Relaxed structures: ScAgSe2

In ScAgSe2, every Ag atom was replaced by Na or K. Each began in the structure of ScAgSe2, and the atoms and the lattice relaxed within its symmetry.

ScAgSe2 (R3m), relaxed in HSE06 (VASP):
{"group": "R3m", "cell": {"a": 3.932, "c": 21.464}, "sites": [["Ag", "3a", 0, 0, 0.9986], ["Sc", "3a", 0, 0, 0.1469], ["Se", "3a", 0, 0, 0.4065], ["Se", "3a", 0, 0, 0.8795]]}

ScNaSe2 (R3m), unstable to distortion according to a learned potential, relaxed in HSE06 (VASP):
{"group": "R3m", "cell": {"a": 3.938, "c": 22.847}, "sites": [["Na", "3a", 0, 0, 0.9976], ["Sc", "3a", 0, 0, 0.1472], ["Se", "3a", 0, 0, 0.4108], ["Se", "3a", 0, 0, 0.8759]]}

ScNaSe2 (R3m), unstable to distortion according to a learned potential, relaxed in PBEsol (Quantum ESPRESSO):
{"group": "R3m", "cell": {"a": 3.894, "c": 22.82}, "sites": [["Na", "3a", 0, 0, 0.9975], ["Sc", "3a", 0, 0, 0.1471], ["Se", "3a", 0, 0, 0.411], ["Se", "3a", 0, 0, 0.8759]]}

ScKSe2 (R3m), unstable to distortion according to a learned potential, relaxed in HSE06 (VASP):
{"group": "R3m", "cell": {"a": 4.002, "c": 24.839}, "sites": [["K", "3a", 0, 0, 0.9956], ["Sc", "3a", 0, 0, 0.1474], ["Se", "3a", 0, 0, 0.4181], ["Se", "3a", 0, 0, 0.8704]]}

ScKSe2 (R3m), unstable to distortion according to a learned potential, relaxed in PBEsol (Quantum ESPRESSO):
{"group": "R3m", "cell": {"a": 3.953, "c": 24.637}, "sites": [["K", "3a", 0, 0, 0.0043], ["Sc", "3a", 0, 0, 0.8526], ["Se", "3a", 0, 0, 0.1293], ["Se", "3a", 0, 0, 0.5823]]}

ScNaSe2 (R3m), held on the lattice of ScAgSe2, relaxed in HSE06 (VASP):
{"group": "R3m", "cell": {"a": 3.931, "c": 21.467}, "sites": [["Na", "3a", 0, 0, 0.0015], ["Sc", "3a", 0, 0, 0.8524], ["Se", "3a", 0, 0, 0.1232], ["Se", "3a", 0, 0, 0.5914]]}

ScNaSe2 (R3m), held on the lattice of ScAgSe2, relaxed in PBEsol (Quantum ESPRESSO):
{"group": "R3m", "cell": {"a": 3.884, "c": 21.034}, "sites": [["Na", "3a", 0, 0, 0.9986], ["Sc", "3a", 0, 0, 0.1476], ["Se", "3a", 0, 0, 0.4083], ["Se", "3a", 0, 0, 0.8769]]}
